Relaxed structures from a DFT study of P on C's site at the quadruple Shockley stacking fault (4,4) on (0001) in SiC (P63mc); 4H polytype

They can include metastable forms, forms that only their symmetry keeps from distorting, and reference structures, such as a clean host or a free molecule. Many lattices were held, and may come from another functional. Learned potentials proposed many of the starting structures, and made any amorphous part.

A periodic cell with the fault and a point defect at one site (143 C, 1 P and 144 Si atoms, charge +1), relaxed in r2SCAN:
288
Lattice="9.2277 -5.3276 0 0 10.6552 0 0 0 30.1986" pbc="T T T"
Si 4.613 -2.664 -0.001
Si 7.689 -2.664 0
Si 0 0 0
Si 3.076 0 0
Si 6.152 0 -0.002
Si 1.538 2.664 0
Si 4.614 2.664 -0.001
Si 7.69 2.663 0
Si 0 5.327 -0.001
Si 3.076 5.327 -0.002
Si 6.152 5.328 0
Si 1.538 7.991 0
C 4.613 -2.664 1.893
C 7.689 -2.664 1.893
C -0.001 -0.001 1.894
C 3.076 0 1.893
C 6.151 0 1.891
C 1.538 2.663 1.893
C 4.614 2.664 1.893
C 7.689 2.663 1.893
C 0 5.327 1.893
C 3.075 5.327 1.891
C 6.151 5.327 1.893
C 1.537 7.991 1.893
Si 6.151 -3.552 2.511
Si 1.538 -0.889 2.51
Si 4.614 -0.888 2.51
Si 7.688 -0.888 2.51
Si 0 1.776 2.51
Si 3.076 1.776 2.511
Si 6.151 1.774 2.51
Si 1.538 4.44 2.51
Si 4.612 4.44 2.51
Si 7.689 4.439 2.511
Si 0 7.102 2.511
Si 3.076 7.102 2.51
C 4.615 -0.888 4.399
C 7.687 -0.887 4.4
C -0.001 1.777 4.401
C 3.076 1.776 4.401
C 6.15 1.773 4.4
C 1.539 4.441 4.399
C 4.611 4.439 4.4
C 7.687 4.438 4.401
C -0.001 7.101 4.401
C 3.076 7.1 4.4
C 6.15 7.103 4.401
C 1.539 9.766 4.401
Si 6.152 -1.776 5.027
Si 1.539 0.888 5.02
Si 4.613 0.886 5.027
Si 7.688 0.888 5.027
Si 6.145 3.548 5.018
Si -0.001 3.558 5.018
Si 3.074 3.551 5.027
Si 1.538 6.215 5.027
Si 4.613 6.214 5.027
Si 7.687 6.216 5.02
Si -0.001 8.876 5.02
Si 3.081 8.875 5.018
C 6.153 -1.777 6.926
C 1.538 0.888 6.918
C 4.612 0.885 6.926
C 7.688 0.889 6.926
C 6.138 3.543 6.911
C 9.227 3.549 6.918
C -0.001 3.566 6.911
C 3.073 3.551 6.926
C 1.538 6.217 6.926
C 4.614 6.213 6.926
C 7.687 6.216 6.918
C 3.088 8.871 6.911
Si 9.227 -3.531 7.506
Si 4.616 -0.89 7.543
Si 7.688 -0.885 7.543
Si 3.076 1.776 7.543
Si 6.148 1.773 7.543
Si 9.227 1.774 7.543
Si 1.537 4.442 7.543
Si 4.61 4.437 7.543
Si 7.67 4.428 7.506
Si 3.078 7.1 7.543
Si 6.15 7.103 7.543
Si 1.556 9.755 7.506
C 4.614 -0.89 9.439
C 7.689 -0.887 9.439
C -0.001 1.806 9.397
C 3.077 1.776 9.44
C 6.149 1.774 9.439
C 9.227 1.772 9.44
C 1.537 4.441 9.439
C 4.611 4.438 9.439
C 7.661 4.423 9.397
C 3.077 7.102 9.439
C 6.149 7.104 9.44
C 1.564 9.751 9.397
Si 9.227 5.327 9.808
Si 7.678 -2.659 10.059
Si 3.085 0.005 10.059
Si 6.151 -0.001 10.063
Si 1.547 2.669 10.059
Si 4.616 2.665 10.067
Si 7.689 2.651 10.059
Si -0.001 5.323 10.067
Si 3.075 5.327 10.063
Si 6.14 5.333 10.059
Si 1.537 7.979 10.059
Si 4.61 7.992 10.067
C 4.608 -2.661 11.961
C 7.664 -2.623 11.961
P -0.001 -0.001 11.955
C 3.124 0 11.961
C 6.151 -0.001 11.957
C 7.665 2.621 11.961
C 1.562 2.705 11.961
C 4.619 2.666 11.961
C -0.001 5.32 11.961
C 3.075 5.327 11.957
C 6.102 5.328 11.961
C 1.561 7.948 11.961
Si 6.127 -1.751 12.596
Si 4.648 0.896 12.596
Si 7.679 0.853 12.596
Si 6.147 3.549 12.602
Si -0.001 3.556 12.602
Si 3.1 3.577 12.596
Si 1.547 6.181 12.596
Si 4.579 6.223 12.596
Si 3.079 8.876 12.602
Si 1.743 1.006 12.679
Si 7.484 6.333 12.679
Si -0.001 8.641 12.679
C 7.664 -4.425 14.524
C 3.075 -1.776 14.483
C 6.144 -1.773 14.484
C 1.563 0.902 14.524
C 4.62 0.892 14.484
C 7.69 0.88 14.484
C 0 3.551 14.483
C 3.082 3.554 14.484
C 6.152 3.552 14.483
C 1.537 6.207 14.484
C 4.607 6.22 14.484
C 0 8.849 14.524
Si 1.547 -0.894 15.129
Si 4.612 -0.883 15.125
Si 7.685 -0.893 15.125
Si 0 1.786 15.129
Si 6.157 1.774 15.125
Si 1.542 4.435 15.125
Si 4.615 4.445 15.125
Si 7.68 4.434 15.129
Si 3.07 7.102 15.125
Si 6.126 -3.538 15.153
Si 3.1 1.79 15.153
Si 0 7.074 15.153
C 6.143 -3.547 17.026
C 1.537 -0.888 17.011
C 4.612 -0.885 17.011
C 7.688 -0.891 17.011
C 0 1.775 17.011
C 3.085 1.781 17.027
C 6.155 1.776 17.011
C 1.539 4.436 17.011
C 4.615 4.442 17.011
C 7.69 4.44 17.011
C 0 7.093 17.026
C 3.072 7.103 17.011
Si 7.688 -4.439 17.644
Si 3.076 -1.776 17.643
Si 6.148 -1.772 17.648
Si 1.54 0.889 17.644
Si 4.619 0.888 17.648
Si 7.687 0.883 17.648
Si 0 3.551 17.643
Si 3.079 3.556 17.648
Si 6.152 3.551 17.643
Si 1.54 6.21 17.648
Si 4.608 6.216 17.648
Si 0 8.877 17.644
C 7.689 -4.44 19.521
C 3.075 -1.776 19.521
C 6.151 -1.774 19.525
C 1.538 0.888 19.521
C 4.616 0.888 19.525
C 7.688 0.886 19.525
C 0 3.551 19.521
C 3.077 3.553 19.525
C 6.152 3.552 19.521
C 1.539 6.214 19.525
C 4.612 6.215 19.525
C 0 8.879 19.521
Si 4.613 -2.664 20.154
Si 7.689 -2.664 20.153
Si 0 0 20.152
Si 3.076 0 20.153
Si 6.152 0 20.158
Si 1.538 2.664 20.153
Si 4.615 2.664 20.154
Si 7.69 2.663 20.153
Si 0 5.327 20.154
Si 3.076 5.327 20.158
Si 6.151 5.328 20.153
Si 1.538 7.991 20.153
C 4.614 -2.663 22.034
C 7.69 -2.664 22.033
C 0 0 22.033
C 3.076 0 22.033
C 6.152 0 22.037
C 1.538 2.664 22.033
C 4.615 2.664 22.034
C 7.69 2.664 22.033
C 0 5.327 22.034
C 3.076 5.328 22.037
C 6.152 5.328 22.033
C 1.538 7.992 22.033
Si 6.152 -3.552 22.661
Si 1.538 -0.888 22.661
Si 4.614 -0.888 22.662
Si 7.69 -0.888 22.662
Si 0 1.776 22.661
Si 3.076 1.776 22.661
Si 6.152 1.776 22.662
Si 1.538 4.439 22.662
Si 4.615 4.44 22.662
Si 7.69 4.44 22.661
Si 0 7.103 22.661
Si 3.076 7.104 22.662
C 6.152 -3.552 24.543
C 1.538 -0.888 24.543
C 4.614 -0.888 24.544
C 7.69 -0.888 24.544
C 0 1.776 24.543
C 3.076 1.776 24.543
C 6.152 1.776 24.544
C 1.538 4.439 24.544
C 4.615 4.44 24.544
C 7.69 4.44 24.543
C 0 7.103 24.543
C 3.076 7.104 24.544
Si 7.69 -4.44 25.174
Si 3.076 -1.776 25.174
Si 6.152 -1.776 25.174
Si 1.538 0.888 25.174
Si 4.614 0.888 25.174
Si 7.69 0.888 25.174
Si 0 3.551 25.174
Si 3.076 3.552 25.174
Si 6.152 3.552 25.174
Si 1.538 6.215 25.174
Si 4.614 6.216 25.174
Si 0 8.879 25.174
C 7.69 -4.44 27.064
C 3.076 -1.776 27.064
C 6.152 -1.776 27.064
C 1.538 0.888 27.064
C 4.614 0.888 27.064
C 7.69 0.888 27.064
C 0 3.551 27.064
C 3.076 3.552 27.064
C 6.152 3.552 27.064
C 1.538 6.215 27.064
C 4.614 6.216 27.064
C 0 8.879 27.064
Si 6.152 -3.552 27.686
Si 1.538 -0.888 27.686
Si 4.614 -0.888 27.685
Si 7.69 -0.888 27.685
Si 0 1.776 27.686
Si 3.076 1.776 27.686
Si 6.152 1.776 27.685
Si 1.538 4.439 27.685
Si 4.614 4.44 27.685
Si 7.69 4.44 27.686
Si 0 7.103 27.686
Si 3.076 7.104 27.685
C 6.152 -3.552 29.571
C 1.538 -0.888 29.572
C 4.613 -0.888 29.571
C 7.69 -0.888 29.571
C 0 1.776 29.572
C 3.076 1.776 29.571
C 6.152 1.776 29.571
C 1.538 4.439 29.571
C 4.614 4.439 29.571
C 7.69 4.439 29.571
C 0 7.103 29.571
C 3.076 7.103 29.571

A periodic cell with the fault and a point defect at one site (143 C, 1 P and 144 Si atoms, charge +1), relaxed in r2SCAN:
288
Lattice="9.2277 -5.3276 0 0 10.6552 0 0 0 30.1986" pbc="T T T"
Si 7.655 -2.657 0.014
Si 6.155 -0.001 0.024
Si 9.205 0.027 0.014
Si 7.725 2.67 0.014
Si 3.076 5.331 0.024
Si 9.225 5.326 0.024
Si 6.175 5.355 0.014
Si 1.526 7.959 0.014
Si 4.626 7.959 0.014
Si 3.076 -0.233 0.094
Si 1.336 2.781 0.094
Si 4.816 2.781 0.094
C 7.684 -2.661 1.907
C 0.004 0.003 1.914
C 3.076 -0.03 1.944
C 6.149 0.002 1.914
C 9.223 0.005 1.907
C 1.512 2.679 1.944
C 4.641 2.679 1.944
C 7.697 2.666 1.907
C 3.076 5.324 1.913
C 6.157 5.332 1.907
C 1.537 7.985 1.907
C 4.616 7.985 1.907
Si 6.152 -3.551 2.546
Si 7.689 -0.887 2.543
Si 3.076 1.776 2.531
Si 7.692 4.441 2.543
Si 0 7.104 2.546
Si 3.076 7.102 2.543
Si 9.21 -3.555 2.561
Si 4.626 -0.902 2.561
Si 6.171 1.773 2.561
Si 1.532 4.458 2.561
Si 4.621 4.458 2.561
Si 1.526 9.753 2.561
C 6.152 -3.551 4.424
C 9.223 -3.553 4.432
C 4.619 -0.892 4.432
C 7.691 -0.888 4.423
C 3.076 1.776 4.411
C 6.158 1.774 4.432
C 1.537 4.446 4.432
C 4.616 4.446 4.432
C 7.69 4.44 4.423
C 0.001 7.104 4.424
C 3.077 7.105 4.423
C 1.534 9.764 4.432
Si 3.077 -1.777 5.064
Si 6.156 -1.777 5.066
Si 1.537 0.887 5.06
Si 4.616 0.888 5.06
Si 7.694 0.886 5.066
Si -0.001 3.553 5.064
Si 3.077 3.553 5.06
Si 6.154 3.553 5.064
Si 9.224 3.55 5.066
Si 1.539 6.22 5.066
Si 4.614 6.22 5.066
Si 7.687 6.213 5.066
C 3.077 -1.776 6.948
C 6.154 -1.776 6.949
C 1.539 0.889 6.944
C 4.614 0.889 6.944
C 7.692 0.887 6.949
C 0.001 3.552 6.948
C 3.077 3.551 6.944
C 6.153 3.552 6.948
C 9.227 3.551 6.949
C 1.539 6.218 6.949
C 4.614 6.218 6.949
C 7.689 6.214 6.949
Si 6.153 -3.552 7.578
Si 1.538 -0.888 7.575
Si 4.615 -0.888 7.575
Si 7.691 -0.888 7.578
Si 0.001 1.776 7.575
Si 3.077 1.776 7.575
Si 6.153 1.776 7.575
Si 1.539 4.44 7.575
Si 4.614 4.44 7.575
Si 7.69 4.439 7.578
Si 0.001 7.104 7.578
Si 3.077 7.105 7.578
C 6.152 -3.552 9.457
C 1.538 -0.888 9.455
C 4.615 -0.888 9.455
C 7.691 -0.888 9.457
C 0.001 1.776 9.455
C 3.077 1.776 9.455
C 6.152 1.776 9.455
C 1.539 4.44 9.455
C 4.614 4.44 9.455
C 7.69 4.44 9.457
C 0.001 7.104 9.457
C 3.077 7.104 9.457
Si 4.614 -2.663 10.084
Si 7.691 -2.664 10.084
Si 0.001 0 10.084
Si 3.077 0 10.083
Si 6.152 0 10.084
Si 1.539 2.664 10.083
Si 4.614 2.664 10.083
Si 7.69 2.664 10.085
Si 0.001 5.327 10.085
Si 3.077 5.328 10.084
Si 6.152 5.327 10.085
Si 1.539 7.992 10.084
C 4.614 -2.664 11.967
C 7.691 -2.664 11.967
C 0.001 0 11.966
C 3.077 0 11.966
C 6.152 0 11.966
C 1.539 2.664 11.966
C 4.614 2.664 11.966
C 7.69 2.664 11.967
C 0.001 5.327 11.967
C 3.077 5.328 11.966
C 6.152 5.327 11.967
C 1.539 7.992 11.967
Si 7.69 -4.44 12.592
Si 3.076 -1.776 12.592
Si 6.153 -1.776 12.592
Si 1.539 0.888 12.592
Si 4.614 0.888 12.592
Si 7.69 0.888 12.592
Si 0.001 3.552 12.592
Si 3.076 3.552 12.591
Si 6.152 3.552 12.592
Si 1.539 6.216 12.592
Si 4.614 6.216 12.592
Si 0 8.879 12.592
C 7.69 -4.44 14.476
C 3.076 -1.776 14.476
C 6.152 -1.776 14.476
C 1.538 0.888 14.475
C 4.614 0.888 14.475
C 7.69 0.888 14.476
C 0.001 3.552 14.476
C 3.076 3.552 14.475
C 6.152 3.552 14.476
C 1.538 6.216 14.476
C 4.614 6.216 14.476
C 0 8.879 14.476
Si 6.152 -3.552 15.104
Si 1.538 -0.888 15.104
Si 4.614 -0.888 15.104
Si 7.69 -0.888 15.104
Si 0 1.776 15.104
Si 3.076 1.776 15.104
Si 6.152 1.776 15.104
Si 1.538 4.44 15.104
Si 4.614 4.44 15.104
Si 7.69 4.44 15.104
Si 0 7.103 15.104
Si 3.076 7.103 15.104
C 6.152 -3.552 16.995
C 1.538 -0.888 16.995
C 4.614 -0.888 16.995
C 7.69 -0.888 16.995
C 0 1.776 16.995
C 3.076 1.776 16.995
C 6.152 1.776 16.995
C 1.538 4.44 16.995
C 4.614 4.44 16.995
C 7.69 4.44 16.995
C 0 7.104 16.995
C 3.076 7.104 16.995
Si 7.69 -4.44 17.615
Si 3.076 -1.776 17.616
Si 6.152 -1.776 17.615
Si 1.538 0.888 17.615
Si 4.614 0.888 17.615
Si 7.69 0.888 17.615
Si 0 3.552 17.616
Si 3.076 3.552 17.615
Si 6.152 3.552 17.616
Si 1.538 6.215 17.615
Si 4.614 6.215 17.615
Si 0.001 8.88 17.615
C 7.69 -4.439 19.503
C 3.076 -1.776 19.504
C 6.151 -1.776 19.503
C 1.538 0.888 19.504
C 4.614 0.888 19.504
C 7.69 0.888 19.503
C 0 3.552 19.504
C 3.076 3.552 19.504
C 6.152 3.552 19.504
C 1.538 6.215 19.503
C 4.614 6.215 19.503
C 0.001 8.88 19.503
Si 4.614 -2.665 20.123
Si 7.689 -2.663 20.123
Si 0 0 20.124
Si 3.076 0 20.124
Si 6.152 0 20.124
Si 1.538 2.664 20.124
Si 4.614 2.664 20.124
Si 7.691 2.665 20.123
Si -0.001 5.328 20.123
Si 3.076 5.328 20.124
Si 6.153 5.328 20.123
Si 1.538 7.991 20.123
C 7.687 -2.662 22.014
C 0 0 22.015
C 3.076 0 22.016
C 6.152 0 22.015
C 9.225 0.002 22.014
C 1.537 2.665 22.016
C 4.614 2.664 22.016
C 7.692 2.666 22.014
C 3.076 5.328 22.015
C 6.154 5.329 22.014
C 1.538 7.989 22.014
C 4.614 7.989 22.014
Si 6.152 -3.551 22.636
Si 9.223 -3.55 22.629
Si 4.614 -0.892 22.629
Si 7.689 -0.887 22.635
Si 3.076 1.776 22.631
Si 6.156 1.778 22.629
Si 1.534 4.443 22.629
Si 4.618 4.443 22.629
Si 7.69 4.44 22.635
Si 0 7.104 22.636
Si 3.076 7.103 22.635
Si 1.537 9.763 22.629
C 6.152 -3.551 24.53
C 9.219 -3.548 24.518
C 4.615 -0.897 24.518
C 7.689 -0.887 24.529
C 3.076 1.776 24.533
C 6.161 1.779 24.518
C 1.531 4.446 24.519
C 4.621 4.446 24.518
C 7.69 4.44 24.53
C 0 7.104 24.53
C 3.076 7.103 24.529
C 1.536 9.758 24.518
Si 1.515 0.875 25.118
Si 4.636 0.875 25.118
Si 3.076 3.578 25.118
Si 6.154 -1.778 25.154
Si 9.226 -1.775 25.152
Si 7.693 0.887 25.154
Si 9.225 3.55 25.154
Si 6.153 3.553 25.152
Si 1.537 6.219 25.154
Si 4.615 6.219 25.154
Si 7.687 6.215 25.154
Si 3.076 8.878 25.152
C 1.509 0.871 27.012
C 4.643 0.871 27.012
C 3.076 3.586 27.012
C 7.688 -4.44 27.055
C 6.153 -1.777 27.055
C 9.225 -1.774 27.055
C 7.691 0.888 27.055
C 6.154 3.553 27.055
C 9.227 3.551 27.055
C 1.537 6.218 27.055
C 4.615 6.218 27.055
C 3.076 8.877 27.055
Si 3.076 1.776 27.398
Si 6.152 -3.551 27.676
Si 9.217 -3.546 27.673
Si 4.615 -0.899 27.673
Si 7.686 -0.885 27.681
Si 6.162 1.782 27.673
Si 1.528 4.446 27.673
Si 4.624 4.446 27.673
Si 7.694 4.442 27.681
Si 0 7.104 27.676
Si 3.076 7.099 27.681
Si 1.537 9.756 27.673
P 3.076 1.776 29.547
C 6.152 -3.551 29.567
C 9.179 -3.551 29.573
C 4.638 -0.93 29.573
C 7.684 -0.884 29.575
C 6.201 1.777 29.573
C 7.696 4.443 29.575
C 1.514 4.482 29.573
C 4.639 4.482 29.573
C 0 7.104 29.566
C 3.076 7.097 29.575
C 1.514 9.725 29.573

A periodic cell with the fault and a point defect at one site (143 C, 1 P and 144 Si atoms, charge +1), relaxed in r2SCAN:
288
Lattice="9.2277 -5.3276 0 0 10.6552 0 0 0 30.1986" pbc="T T T"
Si 4.616 -2.665 0.001
Si 4.611 2.662 0.001
Si 0 5.331 0.001
C 4.621 -2.668 1.9
C 7.67 -2.62 1.899
P 0 0 1.897
C 3.124 -0.004 1.899
C 6.152 0 1.895
C 7.662 2.624 1.899
C 1.558 2.708 1.899
C 4.606 2.66 1.9
C 0 5.336 1.9
C 3.076 5.328 1.895
C 6.104 5.323 1.899
C 1.566 7.952 1.899
Si 6.151 -3.551 2.536
Si 4.649 -0.898 2.533
Si 7.681 -0.853 2.533
Si 3.077 1.777 2.536
Si 6.126 1.751 2.533
Si 4.579 4.43 2.533
Si 1.547 4.475 2.533
Si 0 7.102 2.536
Si 3.102 7.078 2.533
Si 1.744 -1.007 2.619
Si 0 2.014 2.619
Si 7.483 4.321 2.619
C 6.153 -3.552 4.418
C 4.62 -0.892 4.42
C 7.691 -0.88 4.42
C 3.075 1.775 4.418
C 6.145 1.773 4.42
C 1.537 4.448 4.42
C 4.608 4.435 4.42
C 0 7.105 4.418
C 3.084 7.101 4.42
C 1.564 -0.902 4.462
C 0 1.806 4.462
C 7.664 4.425 4.462
Si 7.681 -4.434 5.067
Si 3.102 -1.79 5.091
Si 6.158 -1.774 5.061
Si 1.547 0.894 5.067
Si 4.612 0.883 5.061
Si 7.686 0.893 5.061
Si 6.126 3.537 5.09
Si 0 3.582 5.09
Si 3.07 3.553 5.061
Si 1.542 6.22 5.061
Si 4.616 6.21 5.061
Si 0 8.869 5.067
C 7.691 -4.439 6.948
C 6.156 -1.776 6.947
C 1.538 0.888 6.949
C 4.612 0.885 6.947
C 7.689 0.892 6.947
C 3.073 3.552 6.947
C 1.54 6.219 6.947
C 4.617 6.213 6.947
C 0.001 8.88 6.948
C 3.086 -1.781 6.963
C 6.143 3.547 6.963
C 0 3.563 6.963
Si 6.152 -3.551 7.58
Si 1.541 -0.889 7.581
Si 4.62 -0.888 7.585
Si 7.688 -0.882 7.585
Si 0.001 1.779 7.581
Si 3.076 1.776 7.58
Si 6.149 1.772 7.585
Si 1.54 4.445 7.585
Si 4.609 4.439 7.585
Si 7.688 4.439 7.581
Si 0.001 7.104 7.58
Si 3.08 7.1 7.585
C 6.153 -3.551 9.458
C 1.539 -0.888 9.458
C 4.617 -0.887 9.462
C 7.689 -0.886 9.462
C 0.001 1.777 9.458
C 3.076 1.776 9.458
C 6.152 1.774 9.462
C 1.54 4.442 9.462
C 4.612 4.441 9.462
C 7.69 4.44 9.458
C 0.001 7.104 9.458
C 3.078 7.102 9.462
Si 4.615 -2.664 10.091
Si 7.69 -2.663 10.089
Si 0.001 0 10.089
Si 3.077 0.001 10.089
Si 6.152 0.001 10.094
Si 1.539 2.665 10.089
Si 4.614 2.664 10.091
Si 7.69 2.664 10.089
Si 0.001 5.329 10.091
Si 3.077 5.328 10.094
Si 6.152 5.328 10.089
Si 1.539 7.992 10.089
C 4.615 -2.664 11.97
C 7.691 -2.663 11.97
C 0.001 0 11.969
C 3.077 0.001 11.97
C 6.153 0.001 11.973
C 1.539 2.664 11.97
C 4.614 2.664 11.97
C 7.691 2.664 11.97
C 0.001 5.329 11.97
C 3.077 5.328 11.973
C 6.153 5.328 11.97
C 1.539 7.992 11.97
Si 7.691 -4.439 12.597
Si 3.077 -1.775 12.597
Si 6.153 -1.776 12.599
Si 1.539 0.888 12.597
Si 4.614 0.888 12.599
Si 7.691 0.889 12.599
Si 0.001 3.552 12.597
Si 3.076 3.552 12.599
Si 6.152 3.552 12.597
Si 1.539 6.216 12.599
Si 4.615 6.216 12.599
Si 0.001 8.88 12.598
C 7.691 -4.439 14.479
C 3.077 -1.775 14.479
C 6.153 -1.776 14.48
C 1.539 0.888 14.479
C 4.615 0.888 14.48
C 7.691 0.889 14.48
C 0.001 3.552 14.479
C 3.077 3.552 14.48
C 6.153 3.552 14.479
C 1.539 6.216 14.48
C 4.615 6.216 14.48
C 0.001 8.88 14.479
Si 6.153 -3.551 15.11
Si 1.539 -0.887 15.11
Si 4.615 -0.888 15.11
Si 7.691 -0.887 15.11
Si 0.001 1.777 15.11
Si 3.077 1.776 15.11
Si 6.153 1.777 15.11
Si 1.539 4.44 15.11
Si 4.615 4.44 15.11
Si 7.691 4.44 15.11
Si 0.001 7.104 15.11
Si 3.077 7.104 15.11
C 6.153 -3.551 17
C 1.539 -0.887 16.999
C 4.615 -0.888 16.999
C 7.691 -0.887 16.999
C 0.001 1.776 16.999
C 3.077 1.776 17
C 6.153 1.776 17
C 1.539 4.44 16.999
C 4.615 4.44 17
C 7.691 4.44 16.999
C 0.001 7.104 17
C 3.077 7.104 16.999
Si 7.691 -4.439 17.622
Si 3.077 -1.775 17.622
Si 6.153 -1.775 17.621
Si 1.539 0.888 17.622
Si 4.615 0.888 17.622
Si 7.691 0.888 17.622
Si 0.001 3.552 17.622
Si 3.077 3.552 17.621
Si 6.153 3.552 17.622
Si 1.539 6.216 17.621
Si 4.615 6.216 17.622
Si 0.001 8.88 17.622
C 7.691 -4.439 19.508
C 3.076 -1.775 19.508
C 6.152 -1.776 19.507
C 1.539 0.888 19.508
C 4.615 0.888 19.507
C 7.691 0.888 19.507
C 0.001 3.552 19.508
C 3.077 3.552 19.507
C 6.153 3.552 19.508
C 1.539 6.216 19.507
C 4.615 6.216 19.507
C 0.001 8.88 19.508
Si 4.614 -2.663 20.13
Si 7.69 -2.663 20.13
Si 0.001 0 20.13
Si 3.077 0.001 20.13
Si 6.153 0 20.129
Si 1.539 2.664 20.13
Si 4.615 2.664 20.13
Si 7.691 2.664 20.13
Si 0.001 5.328 20.13
Si 3.077 5.328 20.129
Si 6.152 5.328 20.13
Si 1.539 7.991 20.13
C 4.614 -2.663 22.019
C 7.69 -2.663 22.019
C 0 0 22.019
C 3.077 0 22.019
C 6.152 0 22.017
C 1.539 2.664 22.019
C 4.615 2.664 22.019
C 7.69 2.664 22.019
C 0 5.327 22.019
C 3.076 5.328 22.017
C 6.152 5.328 22.019
C 1.538 7.991 22.019
Si 6.151 -3.551 22.639
Si 1.539 -0.888 22.638
Si 4.615 -0.887 22.638
Si 7.689 -0.887 22.638
Si 0 1.777 22.638
Si 3.077 1.777 22.639
Si 6.152 1.775 22.638
Si 1.539 4.441 22.638
Si 4.613 4.44 22.638
Si 7.69 4.44 22.638
Si 0 7.102 22.639
Si 3.076 7.102 22.638
C 6.15 -3.551 24.529
C 1.54 -0.889 24.529
C 4.616 -0.887 24.528
C 7.688 -0.886 24.528
C 0 1.778 24.529
C 3.077 1.777 24.529
C 6.151 1.773 24.528
C 1.54 4.442 24.528
C 4.611 4.44 24.528
C 7.688 4.439 24.529
C 0 7.102 24.529
C 3.077 7.101 24.528
Si 7.688 -4.438 25.147
Si 3.082 -1.779 25.146
Si 1.54 0.889 25.147
Si 6.146 3.548 25.145
Si 0 3.559 25.146
Si 0 8.877 25.147
Si 6.153 -1.776 25.155
Si 4.613 0.887 25.155
Si 7.689 0.889 25.155
Si 3.075 3.552 25.155
Si 1.538 6.217 25.155
Si 4.614 6.215 25.155
C 7.688 -4.439 27.044
C 3.089 -1.784 27.038
C 1.539 0.889 27.044
C 6.138 3.544 27.038
C 0 3.567 27.038
C 0 8.878 27.044
C 6.155 -1.777 27.055
C 4.611 0.886 27.055
C 7.688 0.891 27.055
C 3.072 3.551 27.055
C 1.539 6.219 27.055
C 4.616 6.213 27.055
Si 1.556 -0.899 27.631
Si 0 1.797 27.632
Si 7.671 4.429 27.631
Si 6.153 -3.552 27.673
Si 4.617 -0.89 27.671
Si 7.69 -0.883 27.671
Si 3.075 1.775 27.673
Si 6.147 1.774 27.671
Si 1.537 4.444 27.671
Si 4.61 4.437 27.671
Si 0 7.105 27.673
Si 3.08 7.101 27.671
C 1.564 -0.903 29.519
C 0 1.806 29.519
C 7.663 4.425 29.519
C 6.155 -3.554 29.573
C 4.617 -0.892 29.565
C 7.691 -0.883 29.565
C 3.072 1.774 29.573
C 6.146 1.775 29.565
C 1.536 4.445 29.565
C 4.61 4.436 29.565
C 0 7.108 29.573
C 3.081 7.103 29.565
Si 0 0 29.939
Si 7.688 -2.654 30.19
Si 3.085 -0.004 30.19
Si 6.152 0 30.195
Si 1.539 2.674 30.19
Si 7.682 2.658 30.19
Si 3.076 5.328 30.195
Si 6.142 5.324 30.19
Si 1.546 7.986 30.19
